Relaxed point defects in Tl2GeO3 (P21/c)

Each is one defect in a periodic cell, named by the atoms that it adds and removes. Nearby atoms may have rearranged, and its site needn't be the most stable one. Unless it was free, the lattice is the bulk crystal's, which may come from another functional.

One interstitial H atom (Ge8HO24Tl16, charge +1), loosely relaxed in r2SCAN+rVV10:
49
Lattice="8.3348 -4.9522 -0.0007 8.3348 4.9522 -0.0007 -3.6217 0 10.3679" pbc="T T T"
Tl 13.826 -1.165 0.337
O 6.885 1.001 0.318
O 6.495 -3.777 0.419
Tl 5.345 -1.416 0.398
O 9.46 -3.748 1.431
Ge 7.754 -3.456 1.593
O 9.602 1.183 1.627
Ge 7.897 1.473 1.696
O 7.579 3.24 1.919
O 7.615 -1.667 1.956
Tl 10.383 -1.276 2.072
Tl 2.008 -1.11 2.113
Tl 12.844 1.251 3.145
O 7.195 -4.166 3.175
O 7.164 0.803 3.198
Tl 4.508 1.302 3.177
Ge 7.075 3.947 3.546
Ge 7.052 -0.999 3.558
O 5.346 -1.315 3.699
O 5.375 3.637 3.737
O 8.297 -1.277 4.738
O 8.353 3.649 4.685
Tl 0.962 1.297 4.815
Tl 9.375 1.242 4.851
Tl 3.674 -1.307 5.526
Tl 12.001 -1.197 5.525
O 4.687 -3.665 5.64
O 4.616 1.299 5.684
O 7.614 1.329 6.613
O 7.628 -3.595 6.688
Ge 5.927 -3.928 6.833
Ge 5.919 1.001 6.807
Tl 0.143 -1.298 7.197
Tl 8.477 -1.24 7.227
O 5.793 -0.793 7.17
O 5.819 4.181 7.192
Tl 2.666 1.303 7.979
Tl 11.057 1.171 8.266
O 5.309 -3.228 8.418
O 5.38 1.679 8.415
Ge 5.315 -1.439 8.803
Ge 5.243 3.471 8.769
O 3.519 3.769 8.84
O 3.69 -0.918 9.185
O 6.626 -1.166 9.919
Tl -0.773 1.163 9.976
Tl 7.533 1.217 10.024
O 6.448 3.78 9.984
H 3.636 0.216 10.14

One interstitial H atom (Ge8HO24Tl16, charge -1), relaxed in r2SCAN+rVV10:
49
Lattice="8.3348 -4.9522 -0.0007 8.3348 4.9522 -0.0007 -3.6217 0 10.3679" pbc="T T T"
Tl 13.845 -1.154 0.283
O 6.53 -3.796 0.447
Tl 5.466 -1.235 0.384
O 6.385 1.106 0.519
Ge 7.836 1.603 1.417
O 9.467 -3.789 1.462
Ge 7.764 -3.467 1.631
O 9.532 1.114 1.62
O 7.673 -1.661 1.918
Tl 2.028 -1.151 2.005
O 7.636 3.355 2.014
Tl 10.337 -1.233 2.089
Tl 4.61 1.356 3.032
O 7.248 0.882 3.101
O 7.205 -4.108 3.246
Tl 12.863 1.25 3.197
Ge 7.114 -0.891 3.484
O 5.417 -1.277 3.646
Ge 7.08 3.991 3.609
O 5.376 3.688 3.792
O 8.34 -1.241 4.677
Tl 9.351 1.337 4.719
O 8.309 3.719 4.809
Tl 0.986 1.25 4.899
Tl 3.715 -1.239 5.467
Tl 12.012 -1.328 5.648
O 4.725 1.245 5.558
O 4.693 -3.701 5.69
O 7.658 1.276 6.577
O 7.616 -3.665 6.718
Ge 5.954 0.971 6.759
Ge 5.92 -4.052 6.882
O 5.829 -0.835 7.119
Tl 8.504 -1.243 7.169
Tl 0.089 -1.341 7.336
O 5.788 4.078 7.265
Tl 11.031 1.253 8.271
O 5.362 -3.283 8.448
Tl 2.673 1.159 8.358
O 5.398 1.607 8.355
Ge 5.273 -1.476 8.734
O 3.502 3.853 8.733
O 3.571 -1.153 8.906
Ge 5.196 3.362 8.949
O 6.65 3.858 9.845
O 6.511 -1.148 9.915
Tl -0.765 1.245 9.986
Tl 7.525 1.172 10.072
H 4.702 2.487 10.365

One interstitial H atom (Ge8HO24Tl16, atomic moments summing to 0.7 μB), relaxed in r2SCAN+rVV10:
49
Lattice="8.3348 -4.9522 -0.0007 8.3348 4.9522 -0.0007 -3.6217 0 10.3679" pbc="T T T"
Tl 5.478 -1.222 0.381
Tl 13.814 -1.16 0.36
O 6.521 -3.78 0.452
O 6.45 1.143 0.498
O 9.469 -3.766 1.463
O 9.479 1.159 1.517
Ge 7.763 -3.456 1.631
Ge 7.765 1.531 1.594
O 7.656 -1.654 1.958
Tl 2.006 -1.147 2.049
O 7.632 3.319 2.018
Tl 10.32 -1.211 2.059
Tl 4.544 1.312 3.093
Tl 12.854 1.281 3.142
O 7.206 -4.114 3.238
O 7.217 0.837 3.209
Ge 7.09 -0.957 3.553
Ge 7.075 3.995 3.613
O 5.386 -1.294 3.687
O 5.37 3.674 3.751
O 8.331 -1.269 4.733
Tl 9.36 1.291 4.805
O 8.323 3.7 4.786
Tl 1.016 1.273 4.859
Tl 3.685 -1.265 5.506
O 4.703 -3.673 5.632
Tl 12.009 -1.279 5.561
O 4.711 1.263 5.579
O 7.664 1.289 6.615
O 7.649 -3.648 6.678
Ge 5.944 -3.986 6.812
Ge 5.959 0.968 6.753
O 5.83 -0.827 7.127
Tl 8.517 -1.271 7.222
O 5.817 4.125 7.157
Tl 0.157 -1.301 7.272
Tl 2.693 1.158 8.316
Tl 11.05 1.225 8.304
O 5.401 1.643 8.347
O 5.38 -3.287 8.408
Ge 5.274 -1.485 8.734
Ge 5.268 3.431 8.772
O 3.554 3.807 8.845
O 3.569 -1.174 8.902
O 6.516 -1.16 9.913
O 6.584 3.822 9.866
Tl -0.777 1.234 9.986
Tl 7.553 1.174 10.004
H 4.695 2.488 10.363
